Relaxed point defects in Sn5B2O13 (P2)

Each is one defect in a periodic cell, named by the atoms that it adds and removes. Nearby atoms may have rearranged, and its site needn't be the most stable one. Unless it was free, the lattice is the bulk crystal's, which may come from another functional.

Sn in place of one O atom (B16O103Sn41, charge +2), loosely relaxed in r2SCAN:
160
Lattice="6.7044 -6.4363 0.0088 6.7044 6.4363 0.0088 2.7253 0 21.4302" pbc="T T T"
O 5.039 -0.111 0.249
O 5.037 -3.38 0.324
O 5.031 3.174 0.329
O 11.77 -0.106 0.399
Sn 5.063 -1.742 1.475
Sn 5.068 1.53 1.457
O 7.113 -1.769 1.604
O 7.103 1.551 1.617
O 7.091 -4.93 1.717
O 3.026 -1.702 1.659
O 9.72 -1.701 1.732
Sn 11.755 -1.702 1.661
Sn 1.69 -0.113 1.716
O 3.039 1.467 1.679
O 9.713 1.478 1.713
Sn 11.747 1.502 1.651
O 7.089 4.709 1.691
Sn 8.443 -3.34 1.762
Sn 8.369 -0.11 1.754
Sn 8.438 3.114 1.759
O 5.377 -0.097 2.686
O 4.962 -3.281 2.981
O 4.959 3.088 2.996
O 11.752 -0.073 3.058
O 1.721 -0.226 3.718
O 8.504 -3.491 3.773
O 8.361 -0.203 3.759
O 8.444 2.973 3.768
B 5.302 -0.069 4.041
B 5.279 -3.029 4.335
B 5.268 3.326 4.346
B 11.976 0.147 4.426
O 6.494 -2.358 4.516
O 4.202 -0.633 4.554
O 6.428 4.073 4.551
B 7.704 -2.999 4.697
B 1.027 0.244 4.712
B 7.663 3.462 4.704
B 7.611 0.168 4.766
O 6.279 0.575 4.771
O 13.179 0.762 4.789
O 4.511 -3.413 5.35
O 11.082 -0.159 5.359
O 4.51 2.894 5.367
O 8.086 -3.131 6.069
O 8.139 0.119 6.098
O 1.648 0.17 6.051
O 8.053 3.334 6.071
Sn 3.843 0.115 6.326
Sn 4.66 -3.14 7.342
O 3.255 -1.647 7.332
O 12.675 -1.523 7.344
Sn 11.363 0.075 7.336
O 5.967 -4.761 7.404
O 6.06 -1.608 7.404
Sn 8.088 -1.548 7.379
Sn 8.112 1.745 7.392
Sn 4.649 3.29 7.366
Sn 7.949 -4.675 7.523
O 10.075 -1.526 7.532
O 10.085 1.665 7.541
O 3.229 1.848 7.525
O 6.111 1.846 7.547
Sn 7.959 4.87 7.505
Sn 5.451 0.103 8.464
O 7.963 -3.069 8.742
O 1.298 0.08 8.683
O 7.765 0.082 8.688
O 8.079 3.291 8.738
O 4.715 -3.108 9.445
O 11.452 0.079 9.418
O 4.731 3.309 9.475
O 9.383 -4.755 10.686
O 6.784 -4.73 10.736
O 9.36 -1.503 10.687
O 9.362 1.683 10.68
Sn 11.427 1.674 10.73
O 6.787 4.909 10.745
O 9.391 4.948 10.687
Sn 8.054 -6.346 10.765
Sn 8.077 -3.12 10.763
O 6.756 -1.502 10.79
Sn 11.428 -1.491 10.757
Sn 8.093 0.09 10.795
O 6.762 1.692 10.772
Sn 8.088 3.31 10.763
Sn 4.709 -1.604 10.906
Sn 4.708 1.79 10.913
O 4.68 0.093 12.041
O 11.381 -3.054 12.118
O 11.405 0.097 12.058
O 11.385 3.23 12.101
O 8.13 -3.134 12.787
O 8.127 0.092 12.803
O 14.829 0.09 12.8
O 8.136 3.311 12.785
O 6.056 -1.532 13.951
O 12.772 -1.526 14.015
O 6.057 1.695 13.959
O 12.773 1.683 14.014
Sn 8.096 -4.739 14.074
O 10.14 -4.738 14.094
O 3.439 -1.524 14.075
Sn 8.092 -1.518 14.068
O 10.129 -1.515 14.125
Sn 8.093 1.708 14.068
O 10.133 1.694 14.126
Sn 8.096 4.926 14.071
Sn 11.465 -3.116 14.207
Sn 4.765 0.089 14.182
Sn 11.467 0.086 14.165
Sn 11.47 3.291 14.195
O 8.016 -3.112 15.393
O 8.004 0.109 15.387
O 14.738 0.102 15.418
O 8.015 3.325 15.392
O 4.981 -0.137 16.148
O 11.667 -0.123 16.149
O 11.681 -3.362 16.17
O 11.691 3.101 16.164
B 8.413 0.231 16.742
B 8.418 -2.99 16.756
B 15.133 0.237 16.786
B 8.418 3.455 16.754
O 9.653 -5.566 16.928
O 9.638 -2.363 16.924
O 9.626 0.862 16.924
O 9.64 4.081 16.914
B 10.843 -3.022 17.138
B 4.148 0.2 17.122
B 10.837 0.2 17.126
B 10.845 3.419 17.13
O 7.635 -3.488 17.689
O 7.625 -0.274 17.67
O 14.357 -0.244 17.732
O 7.631 2.972 17.691
O 11.17 -3.277 18.486
O 4.477 -0.064 18.469
O 11.154 -0.063 18.48
O 11.16 3.151 18.478
Sn 7.766 -0.105 19.642
Sn 7.762 -3.337 19.674
Sn 14.473 -0.103 19.733
Sn 7.758 3.132 19.675
O 9.094 -4.931 19.782
Sn 4.43 -1.701 19.842
O 6.464 -1.726 19.79
O 9.085 -1.726 19.772
O 13.16 -1.701 19.827
Sn 4.431 1.525 19.839
O 6.464 1.513 19.795
O 9.082 1.524 19.777
O 13.162 1.494 19.826
O 9.092 4.731 19.778
Sn 11.125 -1.697 19.866
Sn 11.125 1.522 19.859
O 11.159 -3.327 21.118
O 4.415 -0.095 21.092
O 11.118 -0.095 21.115
O 11.148 3.128 21.112

Sn in place of one O atom (B16O103Sn41, charge +4), loosely relaxed in r2SCAN:
160
Lattice="6.7044 -6.4363 0.0088 6.7044 6.4363 0.0088 2.7253 0 21.4302" pbc="T T T"
O 5.141 -3.138 0.337
O 5.071 0.093 0.337
O 5.117 3.316 0.337
O 11.776 0.115 0.381
Sn 5.027 -1.528 1.524
Sn 11.699 -1.517 1.524
Sn 5.018 1.718 1.531
O 2.987 -1.555 1.583
O 9.657 -1.518 1.634
Sn 8.378 0.103 1.614
O 2.988 1.729 1.589
O 9.641 1.718 1.602
Sn 11.676 1.727 1.571
Sn 1.772 0.094 1.665
Sn 8.333 3.328 1.726
Sn 8.353 -3.134 1.762
O 7.043 1.669 1.831
O 7.065 -1.469 1.856
O 7.043 5.027 1.875
O 7.025 -4.82 1.976
O 4.861 0.111 2.918
O 4.9 -3.11 2.959
O 11.258 0.093 3.039
O 5.009 3.379 2.974
O 2.153 -0.025 3.728
O 8.489 3.152 3.737
O 8.687 -3.257 3.755
O 8.919 0.094 3.865
B 10.352 0.019 4.139
B 5.233 0.17 4.223
B 5.313 -3.02 4.312
B 5.351 3.552 4.32
O 6.568 -2.471 4.496
Sn 13.213 0.22 4.544
O 6.552 0.384 4.515
O 6.547 4.342 4.537
B 7.812 -3.026 4.722
B 7.741 3.552 4.737
B 7.856 0.128 4.814
B 2.759 -0.017 4.908
O 4.193 0.003 5.183
O 4.52 -3.414 5.3
O 10.963 -0.162 5.31
O 4.699 3 5.318
O 1.845 -0.051 6.008
O 8.151 -3.252 6.077
O 8.221 -0.04 6.111
O 8.036 3.243 6.069
O 12.784 1.447 7.111
O 6.041 -1.611 7.216
O 6.057 4.88 7.219
Sn 4.762 -3.285 7.319
O 6.06 1.506 7.262
O 3.442 -1.676 7.387
O 10.11 -1.713 7.43
Sn 11.324 -0.066 7.434
O 3.46 1.575 7.422
O 10.11 1.581 7.419
Sn 4.782 3.174 7.356
Sn 8.134 -4.855 7.459
Sn 8.075 -1.673 7.495
Sn 4.714 -0.053 7.477
Sn 8.083 1.571 7.493
Sn 8.108 4.782 7.506
O 7.975 -3.284 8.689
O 8.073 -0.054 8.691
O 1.362 -0.027 8.654
O 8.012 3.173 8.691
O 4.815 -3.282 9.371
O 11.465 -0.047 9.434
O 4.818 3.167 9.4
O 4.773 -0.056 9.461
O 9.39 4.772 10.643
O 6.799 -4.887 10.714
O 9.391 -4.87 10.655
O 6.797 -1.656 10.707
O 9.389 -1.672 10.657
O 6.801 1.553 10.712
O 9.386 1.569 10.66
O 6.801 4.789 10.699
Sn 8.082 -3.269 10.772
Sn 4.743 -1.674 10.776
Sn 11.447 -1.666 10.773
Sn 8.103 -0.054 10.773
Sn 4.745 1.564 10.786
Sn 11.445 1.558 10.77
Sn 8.083 3.172 10.776
Sn 8.101 6.389 10.769
O 4.706 -0.056 12.049
O 11.411 -0.054 12.043
O 11.416 3.159 12.042
O 11.422 -3.266 12.053
O 8.095 -3.266 12.789
O 8.102 -0.046 12.789
O 14.81 -0.046 12.796
O 8.095 3.174 12.79
O 6.041 -1.667 14.021
O 12.747 -1.664 14.029
O 6.041 1.554 14.021
O 12.745 1.554 14.027
Sn 8.074 -4.867 14.059
O 10.113 -4.876 14.077
O 10.111 -1.664 14.076
Sn 8.073 -1.649 14.058
Sn 4.73 -0.056 14.143
Sn 11.435 -0.056 14.139
Sn 8.073 1.57 14.059
O 10.112 1.559 14.071
Sn 11.437 3.164 14.149
Sn 8.074 4.79 14.06
O 10.112 4.771 14.076
Sn 11.438 -3.27 14.156
O 8.033 -3.244 15.399
O 8.03 -0.025 15.398
O 14.735 -0.024 15.409
O 8.032 3.193 15.397
O 4.846 -0.2 16.141
O 11.551 -0.199 16.137
O 11.55 3.02 16.148
O 11.557 -3.418 16.154
B 8.346 3.442 16.749
B 8.347 -3.002 16.752
B 8.349 0.222 16.751
B 15.051 0.22 16.763
O 9.544 -5.555 16.977
O 9.546 -2.345 16.983
O 9.547 0.884 16.971
O 9.543 4.104 16.977
B 10.779 -2.965 17.11
B 4.073 0.258 17.102
B 10.78 0.257 17.099
B 10.776 3.483 17.103
O 7.486 -3.35 17.696
O 7.49 -0.127 17.697
O 14.191 -0.13 17.708
O 7.484 3.098 17.694
O 11.19 -3.111 18.48
O 4.48 0.114 18.47
O 11.187 0.109 18.465
O 11.185 3.34 18.472
Sn 7.714 -3.13 19.653
Sn 7.705 0.088 19.657
Sn 14.41 0.095 19.667
Sn 7.712 3.311 19.651
O 9.035 -4.741 19.76
Sn 4.374 -1.507 19.798
O 9.034 -1.519 19.766
Sn 11.076 -1.52 19.797
Sn 4.376 1.714 19.803
O 9.033 1.701 19.76
Sn 11.078 1.721 19.784
O 9.03 4.929 19.777
O 6.412 -1.534 19.91
O 13.115 -1.526 19.934
O 6.414 1.7 19.907
O 13.114 1.698 19.923
O 10.987 -3.129 21.137
O 4.318 0.101 21.086
O 11.011 0.096 21.055
O 10.981 3.318 21.112

Sn in place of one O atom (B16O103Sn41, charge +3, atomic moments summing to 0.8 μB), loosely relaxed in r2SCAN:
160
Lattice="6.7044 -6.4363 0.0088 6.7044 6.4363 0.0088 2.7253 0 21.4302" pbc="T T T"
O 5.013 -0.213 0.25
O 5.027 -3.472 0.325
O 5.024 3.079 0.339
O 11.752 -0.203 0.401
Sn 5.065 1.422 1.447
Sn 5.065 -1.838 1.474
O 7.116 -1.86 1.611
O 7.1 1.446 1.623
Sn 11.748 1.408 1.643
O 7.09 -5.029 1.723
O 3.023 -1.802 1.704
Sn 1.692 -0.211 1.728
Sn 8.383 -0.207 1.75
O 3.037 1.372 1.704
O 9.713 1.396 1.737
Sn 5.045 4.64 1.657
O 7.079 4.616 1.729
Sn 8.435 -3.437 1.763
O 9.723 -1.806 1.753
Sn 8.424 3.018 1.765
O 5.392 -0.205 2.694
O 4.994 -3.367 2.992
O 4.95 2.962 3.022
O 11.751 -0.161 3.062
O 1.698 -0.299 3.748
O 8.471 -3.582 3.789
O 8.401 -0.299 3.763
O 8.373 2.902 3.783
B 5.373 -0.083 4.04
B 5.279 -3.064 4.336
B 11.962 0.116 4.415
B 5.231 3.171 4.363
O 6.491 -2.393 4.55
O 4.259 -0.563 4.622
B 7.713 -3.012 4.703
B 7.681 0.189 4.739
B 1.016 0.285 4.691
O 6.351 0.61 4.716
B 7.64 3.447 4.725
O 6.347 3.942 4.656
O 13.156 0.76 4.771
O 4.459 -3.351 5.347
O 11.066 -0.14 5.364
O 4.461 2.714 5.409
O 1.666 0.331 6.028
O 8.152 -3.072 6.073
O 8.2 0.202 6.078
O 8.148 3.446 6.072
Sn 3.806 0.4 6.226
Sn 4.653 -3.009 7.317
O 6.069 -1.456 7.341
Sn 8.127 -1.464 7.346
O 12.716 -1.456 7.325
O 3.34 -1.385 7.343
Sn 11.39 0.159 7.321
O 5.964 -4.646 7.373
Sn 8.142 1.824 7.371
Sn 4.7 3.36 7.395
Sn 7.939 -4.588 7.544
O 10.117 -1.476 7.524
O 6.111 1.839 7.476
O 10.11 1.76 7.545
Sn 8.017 4.97 7.498
O 3.276 1.854 7.606
Sn 5.563 0.143 8.548
O 7.973 -6.27 8.689
O 7.976 -2.972 8.726
O 7.8 0.154 8.68
O 8.082 3.373 8.713
O 4.721 -3.007 9.426
O 11.457 0.148 9.4
O 4.759 3.366 9.477
O 6.78 -4.653 10.706
O 9.381 -4.679 10.665
O 6.736 -1.415 10.743
O 9.358 -1.437 10.673
O 6.739 1.741 10.72
Sn 11.422 1.746 10.708
O 9.354 1.76 10.658
O 6.784 4.982 10.735
O 9.381 5.015 10.664
Sn 8.053 -6.271 10.773
Sn 8.068 -3.045 10.765
Sn 11.427 -1.416 10.758
Sn 8.108 0.161 10.814
Sn 8.069 3.375 10.758
Sn 4.686 -1.556 10.942
Sn 4.688 1.883 10.954
O 4.657 0.16 12.02
O 11.382 0.173 12.044
O 11.364 -2.963 12.129
O 11.37 3.272 12.101
O 8.116 -3.062 12.781
O 8.119 0.159 12.808
O 14.824 0.159 12.799
O 8.118 3.372 12.776
O 6.032 -1.474 13.912
O 6.032 1.749 13.92
O 12.753 -1.465 13.989
O 12.755 1.74 13.993
Sn 8.074 -4.67 14.081
O 10.126 -4.678 14.09
O 3.424 -1.467 14.065
Sn 8.071 -1.452 14.079
O 10.111 -1.454 14.139
Sn 8.071 1.777 14.079
O 10.112 1.756 14.144
Sn 8.075 4.991 14.075
Sn 11.452 -3.054 14.229
Sn 4.747 0.146 14.197
Sn 11.449 0.148 14.173
Sn 11.455 3.345 14.215
O 7.982 -3.048 15.396
O 7.966 0.175 15.391
O 14.715 0.164 15.417
O 7.975 3.391 15.395
O 5.005 -0.119 16.149
O 11.69 -0.097 16.149
O 11.71 -3.35 16.176
O 11.727 3.136 16.173
B 8.41 0.233 16.745
B 8.42 -2.991 16.758
B 15.135 0.237 16.787
B 8.417 3.455 16.755
O 9.666 -5.591 16.927
O 9.653 -2.393 16.915
O 9.634 0.836 16.921
O 9.652 4.054 16.898
B 10.847 -3.065 17.144
B 4.153 0.163 17.128
B 10.839 0.165 17.129
B 10.85 3.386 17.134
O 7.666 -3.554 17.679
O 7.65 -0.342 17.658
O 14.384 -0.309 17.719
O 7.665 2.902 17.683
O 11.148 -3.364 18.487
O 4.461 -0.147 18.469
O 11.136 -0.144 18.478
O 11.133 3.069 18.479
Sn 7.751 -0.199 19.635
Sn 7.752 -3.429 19.667
Sn 14.459 -0.195 19.725
Sn 7.753 3.04 19.673
O 9.083 -5.024 19.8
Sn 4.419 -1.786 19.844
O 6.453 -1.817 19.773
O 9.075 -1.816 19.787
O 13.153 -1.794 19.809
Sn 4.42 1.436 19.845
O 6.457 1.426 19.785
O 9.07 1.429 19.801
O 13.152 1.407 19.811
O 9.082 4.641 19.794
Sn 11.117 -1.784 19.864
Sn 11.115 1.437 19.861
O 11.159 -3.415 21.123
O 4.417 -0.187 21.104
O 11.13 -0.185 21.118
O 11.143 3.042 21.12

Sn in place of one O atom (B16O103Sn41, charge +1, atomic moments summing to 0.9 μB), loosely relaxed in r2SCAN:
160
Lattice="6.7044 -6.4363 0.0088 6.7044 6.4363 0.0088 2.7253 0 21.4302" pbc="T T T"
O 5.034 -3.382 0.326
O 5.037 -0.115 0.253
O 5.027 3.166 0.33
O 11.768 -0.11 0.398
Sn 5.063 -1.748 1.48
Sn 5.067 1.528 1.463
O 7.11 -1.777 1.591
O 7.103 1.548 1.61
Sn 11.743 1.499 1.649
O 7.087 -4.932 1.708
O 3.026 -1.703 1.655
O 9.718 -1.704 1.725
Sn 11.752 -1.707 1.661
Sn 1.685 -0.118 1.718
O 3.037 1.459 1.673
O 9.709 1.472 1.706
O 7.086 4.704 1.678
Sn 8.444 -3.345 1.761
Sn 8.364 -0.118 1.753
Sn 8.439 3.113 1.76
O 5.382 -0.101 2.684
O 4.956 -3.286 2.973
O 11.752 -0.076 3.048
O 4.953 3.083 2.988
O 1.72 -0.24 3.709
O 8.505 -3.496 3.766
O 8.363 -0.211 3.752
O 8.443 2.963 3.763
B 5.307 -0.064 4.043
B 5.28 -3.029 4.329
B 5.268 3.327 4.341
B 11.983 0.152 4.418
O 6.496 -2.358 4.489
O 6.429 4.074 4.525
O 4.209 -0.62 4.558
B 7.705 -2.999 4.691
B 1.034 0.248 4.706
B 7.661 3.458 4.7
B 7.618 0.171 4.763
O 6.288 0.586 4.759
O 13.187 0.775 4.761
O 4.513 -3.407 5.341
O 11.091 -0.15 5.348
O 4.512 2.901 5.36
O 1.649 0.183 6.035
O 8.079 -3.127 6.055
O 8.147 0.123 6.084
O 8.039 3.33 6.061
Sn 3.846 0.117 6.342
Sn 4.658 -3.139 7.343
O 3.242 -1.653 7.309
O 12.673 -1.518 7.318
Sn 11.352 0.075 7.337
O 5.962 -4.763 7.379
O 6.055 -1.594 7.374
Sn 8.08 -1.545 7.377
Sn 8.105 1.745 7.396
Sn 4.648 3.293 7.37
Sn 7.939 -4.67 7.522
O 10.065 -1.524 7.513
O 10.077 1.667 7.527
O 6.107 1.835 7.527
O 3.216 1.854 7.51
Sn 7.952 4.871 7.505
Sn 5.435 0.103 8.505
O 7.949 -3.064 8.735
O 1.297 0.083 8.677
O 7.762 0.083 8.685
O 8.073 3.292 8.734
O 4.722 -3.115 9.434
O 11.46 0.078 9.413
O 4.74 3.327 9.46
O 6.782 -4.728 10.74
O 9.377 -4.749 10.686
O 9.368 -1.5 10.686
O 9.373 1.684 10.679
Sn 11.431 1.678 10.727
O 9.386 4.947 10.69
Sn 8.058 -6.34 10.763
Sn 8.083 -3.12 10.764
O 6.777 -1.502 10.812
Sn 11.433 -1.495 10.755
Sn 8.103 0.096 10.797
O 6.782 1.697 10.795
Sn 8.095 3.309 10.766
O 6.791 4.912 10.75
Sn 4.716 -1.587 10.883
Sn 4.713 1.785 10.887
O 11.384 -3.065 12.118
O 4.676 0.095 12.068
O 11.406 0.095 12.061
O 11.388 3.246 12.098
O 8.137 -3.131 12.797
O 8.138 0.093 12.812
O 14.834 0.091 12.806
O 8.143 3.314 12.796
O 6.062 -1.533 13.979
O 12.776 -1.525 14.027
O 6.063 1.695 13.985
O 12.778 1.684 14.025
Sn 8.099 -4.737 14.071
O 10.141 -4.737 14.118
O 3.439 -1.526 14.101
Sn 8.096 -1.518 14.068
O 10.132 -1.515 14.144
Sn 8.098 1.711 14.068
O 10.134 1.694 14.143
Sn 8.1 4.927 14.07
Sn 11.467 -3.118 14.196
Sn 4.766 0.087 14.175
Sn 11.469 0.087 14.156
Sn 11.472 3.29 14.185
O 8.018 -3.11 15.406
O 8.01 0.112 15.397
O 14.736 0.105 15.429
O 8.016 3.328 15.406
O 11.677 -3.346 16.171
O 4.975 -0.126 16.151
O 11.663 -0.114 16.153
O 11.685 3.107 16.166
B 8.412 0.233 16.746
B 8.416 -2.989 16.761
B 15.128 0.238 16.789
B 8.415 3.456 16.76
O 9.646 -5.564 16.948
O 9.633 -2.359 16.945
O 9.623 0.865 16.945
O 9.635 4.082 16.937
B 10.841 -3.018 17.139
B 4.144 0.202 17.124
B 10.835 0.201 17.129
B 10.842 3.419 17.132
O 7.632 -3.489 17.696
O 7.622 -0.276 17.676
O 14.353 -0.248 17.737
O 7.628 2.967 17.699
O 11.172 -3.281 18.489
O 4.479 -0.069 18.473
O 11.157 -0.068 18.485
O 11.165 3.146 18.483
Sn 7.765 -0.111 19.647
Sn 7.76 -3.34 19.681
Sn 14.473 -0.108 19.736
Sn 7.757 3.127 19.683
O 9.094 -4.934 19.786
Sn 4.428 -1.705 19.842
O 6.461 -1.729 19.8
O 9.086 -1.73 19.78
O 13.16 -1.705 19.828
Sn 4.43 1.521 19.838
O 6.464 1.507 19.803
O 9.082 1.519 19.785
O 13.162 1.489 19.827
O 9.092 4.726 19.782
Sn 11.125 -1.702 19.869
Sn 11.125 1.52 19.861
O 11.16 -3.333 21.117
O 4.413 -0.099 21.092
O 11.118 -0.1 21.115
O 11.149 3.124 21.112

Sn in place of one B atom (B15O104Sn41, charge +1), loosely relaxed in r2SCAN:
160
Lattice="6.7044 -6.4363 0.0088 6.7044 6.4363 0.0088 2.7253 0 21.4302" pbc="T T T"
O 5.114 0.09 0.2
O 5.074 -3.087 0.33
O 11.809 0.173 0.347
O 5.132 3.457 0.271
Sn 5.075 1.762 1.321
Sn 5.044 -1.462 1.544
O 3.027 1.811 1.51
O 2.997 -1.451 1.63
O 9.719 -1.445 1.604
Sn 11.753 -1.419 1.594
O 7.082 1.788 1.641
O 9.701 1.762 1.615
Sn 11.738 1.77 1.624
O 7.099 -4.672 1.749
Sn 8.413 -3.037 1.732
O 7.073 -1.462 1.673
Sn 1.76 0.197 1.732
Sn 8.404 3.383 1.748
Sn 8.393 0.161 1.751
O 7.108 5.052 1.845
O 4.909 0.254 2.693
O 4.983 3.358 2.912
O 4.938 -3.034 2.982
O 11.609 0.165 2.994
O 8.665 -3.242 3.721
O 8.424 -0.047 3.724
O 8.579 3.244 3.738
O 2.323 0.351 3.857
B 5.356 3.461 4.24
O 6.747 -5.801 4.302
B 5.346 -2.944 4.349
B 12.135 0.184 4.313
O 6.585 -2.345 4.504
Sn 4.469 0.875 4.494
O 6.532 1.205 4.592
O 6.501 4.088 4.598
B 7.791 -2.98 4.682
B 1.269 0.259 4.733
B 7.584 0.344 4.68
B 7.727 3.412 4.728
O 4.536 2.829 5.184
O 4.617 -3.487 5.314
O 11.395 -0.22 5.325
O 4.44 -0.622 5.62
O 8.106 -3.316 6.033
O 7.951 -0.068 6.032
O 1.445 -0.088 6.069
O 8.104 3.154 6.069
Sn 4.676 -3.361 7.334
O 10.092 -1.75 7.319
Sn 11.4 -0.133 7.336
O 3.386 1.479 7.325
Sn 8.038 -1.705 7.373
O 5.957 1.477 7.39
Sn 8.024 1.493 7.384
O 10.075 1.458 7.385
O 12.723 1.475 7.358
Sn 4.684 3.088 7.432
O 6.004 4.674 7.364
Sn 8.04 -4.918 7.452
O 6.021 -1.788 7.5
Sn 4.682 -0.207 7.531
Sn 8.051 4.7 7.461
O 3.349 -1.814 7.631
O 8.103 -3.311 8.668
O 1.334 -0.11 8.671
O 8.048 -0.118 8.654
O 7.97 3.062 8.678
O 4.725 -3.364 9.43
O 11.411 -0.133 9.407
O 4.7 -0.106 9.518
O 4.685 3.085 9.464
O 6.766 -4.948 10.711
O 9.352 -4.944 10.718
Sn 8.053 -3.332 10.727
O 6.755 -1.729 10.724
O 9.35 -1.724 10.712
Sn 8.05 -0.121 10.711
O 6.752 1.487 10.747
O 9.345 1.485 10.707
Sn 11.406 1.481 10.735
Sn 8.053 3.094 10.726
O 6.759 4.709 10.714
O 9.347 4.703 10.716
Sn 8.057 6.316 10.744
Sn 4.699 -1.758 10.771
Sn 11.405 -1.717 10.758
Sn 4.701 1.497 10.828
O 11.41 -0.111 12.047
O 11.404 -3.311 12.079
O 4.687 -0.138 12.077
O 11.402 3.08 12.065
O 8.072 -3.323 12.77
O 8.071 -0.105 12.757
O 14.779 -0.096 12.789
O 8.071 3.128 12.766
Sn 8.071 -4.913 14.047
O 6.035 -1.724 14.042
Sn 8.069 -1.7 14.024
O 6.033 1.5 14.031
Sn 8.068 1.52 14.009
Sn 8.071 4.743 14.04
O 10.108 -1.712 14.071
O 12.742 -1.712 14.051
Sn 4.727 -0.114 14.148
Sn 11.43 -0.108 14.138
O 3.406 1.508 14.069
O 10.106 1.502 14.07
O 12.742 1.497 14.05
Sn 11.432 3.103 14.148
O 10.107 4.716 14.083
Sn 11.435 -3.323 14.157
O 8.033 -3.281 15.385
O 8.047 -0.065 15.357
O 14.745 -0.067 15.405
O 8.037 3.142 15.37
O 4.848 -0.227 16.145
O 11.544 -0.222 16.143
O 11.551 2.985 16.15
O 11.563 -3.449 16.152
B 8.363 -3.005 16.738
B 8.354 0.218 16.705
B 8.355 3.423 16.717
B 15.063 0.22 16.757
O 9.559 -5.549 16.942
O 9.564 -2.339 16.923
O 9.545 0.882 16.935
O 9.549 4.089 16.93
B 10.794 -2.954 17.107
B 4.088 0.275 17.101
B 10.785 0.273 17.103
B 10.784 3.476 17.106
O 7.473 -0.086 17.642
O 7.513 -3.317 17.697
O 14.207 -0.078 17.714
O 7.486 3.118 17.665
O 11.196 -3.059 18.464
O 4.5 0.174 18.458
O 11.186 0.173 18.463
O 11.18 3.375 18.467
Sn 7.729 0.133 19.591
Sn 7.729 3.387 19.613
O 9.064 -4.684 19.729
Sn 7.731 -3.083 19.668
O 9.061 -1.477 19.665
Sn 14.43 0.154 19.686
O 9.052 1.768 19.718
O 9.063 4.989 19.699
Sn 4.401 -1.453 19.815
O 6.432 -1.486 19.828
Sn 11.098 -1.45 19.824
Sn 4.404 1.764 19.833
Sn 11.1 1.765 19.847
O 13.135 -1.464 19.86
O 13.133 1.747 19.876
O 6.45 1.755 19.877
O 11.049 -3.059 21.092
O 4.363 0.147 21.096
O 11.056 0.148 21.1
O 11.053 3.388 21.108
